Relaxed structures from a DFT study of acac adsorbed on Si-terminated CoSi2(111) precovered with 4.0 Si per nm²

They can include metastable forms and reference structures, such as a clean host or a free molecule. Learned potentials proposed many of the starting structures, and made any amorphous part.

A slab (C5Co48H7O2Si102), relaxed in rev-vdW-DF2 with the first 72 atoms held:
164
Lattice="13.1029 0 0 -6.5515 11.3475 0 0 0 30" pbc="T T F"
Si 4.368 0 6
Si 10.919 0 6
Si 1.092 1.891 6
Si 7.643 1.891 6
Si -2.184 3.783 6
Si 4.368 3.783 6
Si 1.092 5.674 6
Si 7.643 5.674 6
Si -2.184 7.565 6
Si 4.368 7.565 6
Si -5.46 9.456 6
Si 1.092 9.456 6
Co 2.184 0 6.772
Co 8.735 0 6.772
Co -1.092 1.891 6.772
Co 5.46 1.891 6.772
Co 2.184 3.783 6.772
Co 8.735 3.783 6.772
Co -1.092 5.674 6.772
Co 5.459 5.674 6.772
Co -4.368 7.565 6.772
Co 2.184 7.565 6.772
Co -1.092 9.456 6.772
Co 5.459 9.456 6.772
Si 0 0 7.544
Si 6.551 0 7.544
Si 3.276 1.891 7.544
Si 9.827 1.891 7.544
Si 0 3.783 7.544
Si 6.551 3.783 7.544
Si -3.276 5.674 7.544
Si 3.276 5.674 7.544
Si 0 7.565 7.544
Si 6.551 7.565 7.544
Si -3.276 9.456 7.544
Si 3.276 9.456 7.544
Si 2.184 0 9.088
Si 8.735 0 9.088
Si -1.092 1.891 9.088
Si 5.46 1.891 9.088
Si 2.184 3.783 9.088
Si 8.735 3.783 9.088
Si -1.092 5.674 9.088
Si 5.459 5.674 9.088
Si -4.368 7.565 9.088
Si 2.184 7.565 9.088
Si -1.092 9.456 9.088
Si 5.459 9.456 9.088
Co 0 0 9.861
Co 6.551 0 9.861
Co 3.276 1.891 9.861
Co 9.827 1.891 9.861
Co 0 3.783 9.861
Co 6.551 3.783 9.861
Co -3.276 5.674 9.861
Co 3.276 5.674 9.861
Co 0 7.565 9.861
Co 6.551 7.565 9.861
Co -3.276 9.456 9.861
Co 3.276 9.456 9.861
Si 4.368 0 10.633
Si 10.919 0 10.633
Si 1.092 1.891 10.633
Si 7.643 1.891 10.633
Si -2.184 3.783 10.633
Si 4.368 3.783 10.633
Si 1.092 5.674 10.633
Si 7.643 5.674 10.633
Si -2.184 7.565 10.633
Si 4.368 7.565 10.633
Si -5.46 9.456 10.633
Si 1.092 9.456 10.633
Si 6.575 0.032 12.187
Si 3.271 1.897 12.181
Si 9.823 1.9 12.174
Si -0.017 3.788 12.178
Si 6.566 3.789 12.18
Si 3.259 5.668 12.188
Si 9.824 5.674 12.178
Si -0.017 7.561 12.179
Si 6.576 7.551 12.183
Si -3.281 9.466 12.172
Si 3.281 9.451 12.177
Si -6.535 11.332 12.182
Co 4.375 0.017 12.917
Co 1.093 1.898 12.946
Co 4.367 3.777 12.932
Co 10.898 3.789 12.948
Co -2.214 7.575 12.933
Co 4.373 7.557 12.915
Co 1.101 9.457 12.919
Co 4.363 11.345 12.917
Co 7.668 1.93 13.008
Co 1.076 5.675 12.963
Co 7.671 5.663 12.985
Co -5.441 9.437 12.992
Si 12.006 1.887 13.649
Si -1.089 9.467 13.648
Si 8.743 0.007 13.696
Si 5.468 1.907 13.704
Si 2.171 3.788 13.716
Si -1.116 5.683 13.712
Si 5.463 5.67 13.665
Si 2.179 7.566 13.694
Si 5.467 9.445 13.662
Si -4.357 11.346 13.689
Si 8.76 3.802 13.833
Si 8.737 7.555 13.803
Si 4.411 0.05 15.216
Si 4.316 3.78 15.234
Si -2.19 7.614 15.229
Si 4.316 7.551 15.214
Si 1.122 9.487 15.221
Si 4.384 11.298 15.219
Si 1.127 1.862 15.273
Si 7.698 1.961 15.344
Si -2.142 3.744 15.262
Si 1.054 5.676 15.294
Si 7.631 5.664 15.297
Si -5.433 9.424 15.341
Co 12.058 1.803 15.905
Co 5.409 5.664 15.929
Co 5.446 9.42 15.935
Co -1.054 9.502 15.913
Co 8.753 0.008 15.992
Co 5.482 1.929 16.004
Co 2.154 3.779 16.03
Co -1.128 5.697 16.002
Co 2.156 7.574 16.005
Co -4.315 11.338 15.971
Co 8.742 7.534 16.199
Co 8.836 3.841 16.256
Si 6.566 0.022 16.63
Si 3.257 5.682 16.645
Si 3.287 9.449 16.644
Si 9.918 1.783 16.725
Si 3.296 1.893 16.663
Si -0.025 3.743 16.721
Si 0.012 7.639 16.72
Si 6.438 7.553 16.718
Si -3.184 9.531 16.732
Si 6.579 11.272 16.705
Si 6.473 3.806 16.752
Si -3.208 5.728 16.79
Si -1.3 6.542 18.338
Si -3.28 7.933 18.437
O -6.231 10.873 18.431
Si 9.814 3.239 18.524
Si 7.89 4.485 18.451
Si 7.784 6.899 18.494
H -0.603 1.805 18.633
Si -1.131 4.285 18.738
C 0.411 0.216 19.531
C -0.069 1.532 19.551
O -0.406 3.743 20.249
C 0.099 2.54 20.487
H -5.611 9.748 20.493
H -4.395 11.029 20.627
C -5.481 10.826 20.651
H -5.868 11.113 21.634
H 1.78 1.899 21.68
C 0.841 2.455 21.784
H 1.055 3.469 22.141
H 0.228 1.946 22.545

A slab (C5Co48H7O2Si102), relaxed in rev-vdW-DF2 with the first 72 atoms held:
164
Lattice="13.1029 0 0 -6.5515 11.3475 0 0 0 30" pbc="T T F"
Si 4.368 0 6
Si 10.919 0 6
Si 1.092 1.891 6
Si 7.643 1.891 6
Si -2.184 3.783 6
Si 4.368 3.783 6
Si 1.092 5.674 6
Si 7.643 5.674 6
Si -2.184 7.565 6
Si 4.368 7.565 6
Si -5.46 9.456 6
Si 1.092 9.456 6
Co 2.184 0 6.772
Co 8.735 0 6.772
Co -1.092 1.891 6.772
Co 5.46 1.891 6.772
Co 2.184 3.783 6.772
Co 8.735 3.783 6.772
Co -1.092 5.674 6.772
Co 5.459 5.674 6.772
Co -4.368 7.565 6.772
Co 2.184 7.565 6.772
Co -1.092 9.456 6.772
Co 5.459 9.456 6.772
Si 0 0 7.544
Si 6.551 0 7.544
Si 3.276 1.891 7.544
Si 9.827 1.891 7.544
Si 0 3.783 7.544
Si 6.551 3.783 7.544
Si -3.276 5.674 7.544
Si 3.276 5.674 7.544
Si 0 7.565 7.544
Si 6.551 7.565 7.544
Si -3.276 9.456 7.544
Si 3.276 9.456 7.544
Si 2.184 0 9.088
Si 8.735 0 9.088
Si -1.092 1.891 9.088
Si 5.46 1.891 9.088
Si 2.184 3.783 9.088
Si 8.735 3.783 9.088
Si -1.092 5.674 9.088
Si 5.459 5.674 9.088
Si -4.368 7.565 9.088
Si 2.184 7.565 9.088
Si -1.092 9.456 9.088
Si 5.459 9.456 9.088
Co 0 0 9.861
Co 6.551 0 9.861
Co 3.276 1.891 9.861
Co 9.827 1.891 9.861
Co 0 3.783 9.861
Co 6.551 3.783 9.861
Co -3.276 5.674 9.861
Co 3.276 5.674 9.861
Co 0 7.565 9.861
Co 6.551 7.565 9.861
Co -3.276 9.456 9.861
Co 3.276 9.456 9.861
Si 4.368 0 10.633
Si 10.919 0 10.633
Si 1.092 1.891 10.633
Si 7.643 1.891 10.633
Si -2.184 3.783 10.633
Si 4.368 3.783 10.633
Si 1.092 5.674 10.633
Si 7.643 5.674 10.633
Si -2.184 7.565 10.633
Si 4.368 7.565 10.633
Si -5.46 9.456 10.633
Si 1.092 9.456 10.633
Si 6.574 0.032 12.187
Si 3.27 1.897 12.181
Si 9.823 1.9 12.174
Si -0.017 3.788 12.178
Si 6.566 3.789 12.18
Si 3.259 5.668 12.188
Si 9.824 5.674 12.178
Si -0.018 7.561 12.179
Si 6.576 7.551 12.183
Si -3.282 9.466 12.172
Si 3.281 9.451 12.177
Si -6.535 11.332 12.182
Co 4.374 0.017 12.917
Co 1.093 1.898 12.946
Co 4.367 3.777 12.932
Co 10.897 3.789 12.948
Co -2.215 7.575 12.933
Co 4.373 7.557 12.915
Co 1.1 9.457 12.919
Co 4.363 11.345 12.917
Co 7.667 1.93 13.008
Co 1.076 5.675 12.963
Co 7.671 5.663 12.985
Co -5.442 9.437 12.992
Si 12.006 1.887 13.649
Si -1.09 9.467 13.649
Si 8.742 0.007 13.696
Si 5.468 1.907 13.704
Si 2.171 3.788 13.716
Si -1.117 5.683 13.712
Si 5.463 5.67 13.665
Si 2.179 7.566 13.694
Si 5.466 9.445 13.662
Si -4.357 11.346 13.689
Si 8.759 3.802 13.833
Si 8.737 7.555 13.804
Si 4.41 0.05 15.217
Si 4.315 3.78 15.234
Si -2.19 7.614 15.229
Si 4.315 7.551 15.214
Si 1.121 9.487 15.221
Si 4.383 11.298 15.219
Si 1.126 1.862 15.273
Si 7.697 1.961 15.343
Si -2.143 3.744 15.262
Si 1.053 5.676 15.294
Si 7.63 5.664 15.297
Si -5.433 9.424 15.341
Co 12.057 1.804 15.905
Co 5.408 5.664 15.929
Co 5.446 9.42 15.935
Co -1.055 9.502 15.914
Co 8.752 0.008 15.992
Co 5.481 1.929 16.004
Co 2.154 3.779 16.03
Co -1.129 5.697 16.002
Co 2.155 7.574 16.005
Co -4.316 11.338 15.972
Co 8.741 7.534 16.199
Co 8.835 3.841 16.256
Si 6.566 0.022 16.63
Si 3.256 5.682 16.645
Si 3.286 9.449 16.644
Si 9.917 1.783 16.724
Si 3.295 1.892 16.663
Si -0.026 3.743 16.722
Si 0.011 7.639 16.721
Si 6.437 7.553 16.717
Si -3.185 9.531 16.733
Si 6.578 11.272 16.706
Si 6.471 3.806 16.752
Si -3.209 5.727 16.79
Si -1.301 6.541 18.338
Si -3.28 7.932 18.438
O -6.243 10.87 18.434
Si 9.812 3.239 18.522
Si 7.888 4.486 18.451
Si 7.783 6.899 18.494
H -0.595 1.81 18.625
Si -1.134 4.284 18.739
C 0.385 0.209 19.538
C -0.085 1.528 19.553
O -0.421 3.737 20.255
C 0.067 2.53 20.499
H 7.452 9.733 20.495
C -5.533 10.811 20.667
H -4.448 11.022 20.677
H -5.949 11.085 21.642
H 1.722 1.887 21.727
C 0.773 2.43 21.814
H 0.965 3.439 22.197
H 0.147 1.898 22.548

A slab (Co48Si102), relaxed in rev-vdW-DF2 with the first 72 atoms held:
150
Lattice="13.1029 0 0 -6.5515 11.3475 0 0 0 30" pbc="T T F"
Si 4.368 0 6
Si 10.919 0 6
Si 1.092 1.891 6
Si 7.643 1.891 6
Si -2.184 3.783 6
Si 4.368 3.783 6
Si 1.092 5.674 6
Si 7.643 5.674 6
Si -2.184 7.565 6
Si 4.368 7.565 6
Si -5.46 9.456 6
Si 1.092 9.456 6
Co 2.184 0 6.772
Co 8.735 0 6.772
Co -1.092 1.891 6.772
Co 5.46 1.891 6.772
Co 2.184 3.783 6.772
Co 8.735 3.783 6.772
Co -1.092 5.674 6.772
Co 5.459 5.674 6.772
Co -4.368 7.565 6.772
Co 2.184 7.565 6.772
Co -1.092 9.456 6.772
Co 5.459 9.456 6.772
Si 0 0 7.544
Si 6.551 0 7.544
Si 3.276 1.891 7.544
Si 9.827 1.891 7.544
Si 0 3.783 7.544
Si 6.551 3.783 7.544
Si -3.276 5.674 7.544
Si 3.276 5.674 7.544
Si 0 7.565 7.544
Si 6.551 7.565 7.544
Si -3.276 9.456 7.544
Si 3.276 9.456 7.544
Si 2.184 0 9.088
Si 8.735 0 9.088
Si -1.092 1.891 9.088
Si 5.46 1.891 9.088
Si 2.184 3.783 9.088
Si 8.735 3.783 9.088
Si -1.092 5.674 9.088
Si 5.459 5.674 9.088
Si -4.368 7.565 9.088
Si 2.184 7.565 9.088
Si -1.092 9.456 9.088
Si 5.459 9.456 9.088
Co 0 0 9.861
Co 6.551 0 9.861
Co 3.276 1.891 9.861
Co 9.827 1.891 9.861
Co 0 3.783 9.861
Co 6.551 3.783 9.861
Co -3.276 5.674 9.861
Co 3.276 5.674 9.861
Co 0 7.565 9.861
Co 6.551 7.565 9.861
Co -3.276 9.456 9.861
Co 3.276 9.456 9.861
Si 4.368 0 10.633
Si 10.919 0 10.633
Si 1.092 1.891 10.633
Si 7.643 1.891 10.633
Si -2.184 3.783 10.633
Si 4.368 3.783 10.633
Si 1.092 5.674 10.633
Si 7.643 5.674 10.633
Si -2.184 7.565 10.633
Si 4.368 7.565 10.633
Si -5.46 9.456 10.633
Si 1.092 9.456 10.633
Si 6.567 0.03 12.184
Si 3.274 1.899 12.177
Si 9.826 1.911 12.177
Si -0.019 3.797 12.181
Si 6.567 3.794 12.177
Si -3.276 5.677 12.174
Si 3.248 5.68 12.189
Si -0.014 7.562 12.178
Si 6.57 7.558 12.18
Si -3.275 9.444 12.178
Si 3.279 9.461 12.177
Si -6.536 11.328 12.189
Co 4.364 0.011 12.917
Co 10.917 0.004 12.921
Co 1.092 1.902 12.919
Co 4.369 3.785 12.92
Co 4.373 7.573 12.919
Co 1.099 9.461 12.918
Co 7.661 1.925 12.988
Co 10.903 3.806 12.966
Co 1.058 5.68 12.986
Co 7.668 5.675 12.966
Co -2.194 7.55 12.959
Co -5.44 9.431 12.986
Si -1.09 9.465 13.646
Si 2.19 -0.001 13.69
Si 8.743 0.015 13.699
Si -1.093 1.896 13.655
Si 5.465 1.908 13.697
Si 2.173 3.789 13.694
Si 5.46 5.677 13.655
Si 2.176 7.573 13.691
Si 5.467 9.452 13.695
Si 8.744 3.804 13.81
Si -1.116 5.68 13.801
Si -4.354 7.55 13.801
Si 4.388 0.051 15.217
Si 1.12 1.859 15.218
Si 4.318 3.785 15.218
Si 4.319 7.579 15.218
Si 1.12 9.503 15.217
Si 4.389 11.31 15.218
Si 7.668 1.942 15.315
Si 10.927 3.764 15.273
Si 1.034 5.681 15.318
Si 7.615 5.68 15.273
Si -2.168 7.596 15.268
Si -5.429 9.41 15.319
Co -1.062 1.845 15.915
Co 5.396 5.681 15.914
Co -1.06 9.518 15.903
Co 8.757 0.019 16
Co 5.457 1.923 15.998
Co 2.159 3.778 15.995
Co 2.162 7.585 15.991
Co 5.463 9.438 15.996
Co -4.346 11.34 15.988
Co 8.752 3.828 16.204
Co -1.148 5.683 16.193
Co -4.337 7.522 16.196
Si 6.565 0.032 16.632
Si 3.247 5.683 16.628
Si -6.536 11.333 16.627
Si 9.902 1.812 16.723
Si 3.274 1.9 16.66
Si 0.03 3.687 16.718
Si 6.439 3.811 16.719
Si 6.443 7.548 16.721
Si 0.036 7.68 16.714
Si -3.2 9.546 16.712
Si 3.278 9.465 16.661
Si 9.825 5.671 16.834
Si 9.787 3.345 18.458
Si -1.222 4.55 18.472
Si 7.796 4.458 18.488
Si -1.23 6.83 18.458
Si 7.827 6.874 18.451
Si -3.317 8.042 18.475
